Relaxed structures: CaTiP2O8

In CaTiP2O8, every Ca atom was replaced by Mg, Zn, Cd or Pb. Each began in the structure of CaTiP2O8, and the atoms and the lattice relaxed within its symmetry.

MgTiP2O8 (C2/m), relaxed in PBEsol (Quantum ESPRESSO):
{"group": "C2/m", "cell": {"a": 7.9, "b": 5.231, "c": 6.428, "beta": 91.81}, "sites": [["Mg", "2a", 0, 0, 0], ["O", "4i", 0.2331, 0, 0.447], ["O", "4i", 0.2475, 0, 0.0538], ["O", "8j", 0.0356, 0.2569, 0.7266], ["P", "4i", 0.1526, 0.5, 0.7444], ["Ti", "2c", 0, 0, 0.5]]}

ZnTiP2O8 (C2/m), unstable to distortion according to a learned potential, relaxed in PBEsol (Quantum ESPRESSO):
{"group": "C2/m", "cell": {"a": 7.95, "b": 5.251, "c": 6.587, "beta": 94.84}, "sites": [["O", "4i", 0.2289, 0, 0.4454], ["O", "4i", 0.2353, 0, 0.0606], ["O", "8j", 0.0442, 0.2591, 0.7177], ["P", "4i", 0.1604, 0.5, 0.7363], ["Ti", "2c", 0, 0, 0.5], ["Zn", "2a", 0, 0, 0]]}

CdTiP2O8 (C2/m), relaxed in PBEsol (Quantum ESPRESSO):
{"group": "C2/m", "cell": {"a": 8.094, "b": 5.266, "c": 6.878, "beta": 92.66}, "sites": [["Cd", "2a", 0, 0, 0], ["O", "4i", 0.224, 0, 0.4371], ["O", "4i", 0.2394, 0.5, 0.9305], ["O", "8j", 0.0421, 0.2593, 0.7051], ["P", "4i", 0.1547, 0.5, 0.7298], ["Ti", "2c", 0, 0, 0.5]]}

PbTiP2O8 (C2/m), unstable to distortion according to a learned potential, relaxed in PBEsol (Quantum ESPRESSO):
{"group": "C2/m", "cell": {"a": 8.195, "b": 5.221, "c": 7.356, "beta": 92.75}, "sites": [["O", "4i", 0.1969, 0.5, 0.0874], ["O", "4i", 0.2241, 0, 0.5689], ["O", "8j", 0.0308, 0.2578, 0.3094], ["P", "4i", 0.1386, 0.5, 0.28], ["Pb", "2a", 0, 0, 0], ["Ti", "2c", 0, 0, 0.5]]}

PbTiP2O8 (C2/m), held on the lattice of CaTiP2O8, relaxed in r2SCAN (VASP):
{"group": "C2/m", "cell": {"a": 7.985, "b": 5.23, "c": 7.005, "beta": 91.72}, "sites": [["O", "4i", 0.1943, 0.5, 0.076], ["O", "4i", 0.2317, 0, 0.5641], ["O", "8j", 0.0238, 0.2611, 0.3059], ["P", "4i", 0.1341, 0.5, 0.2764], ["Pb", "2a", 0, 0, 0], ["Ti", "2c", 0, 0, 0.5]]}

PbTiP2O8 (C2/m), held on the lattice of CaTiP2O8, relaxed in PBEsol (Quantum ESPRESSO):
{"group": "C2/m", "cell": {"a": 8.015, "b": 5.237, "c": 6.972, "beta": 91.22}, "sites": [["O", "4i", 0.1963, 0.5, 0.0709], ["O", "4i", 0.2299, 0, 0.5646], ["O", "8j", 0.025, 0.2598, 0.305], ["P", "4i", 0.136, 0.5, 0.2744], ["Pb", "2a", 0, 0, 0], ["Ti", "2c", 0, 0, 0.5]]}
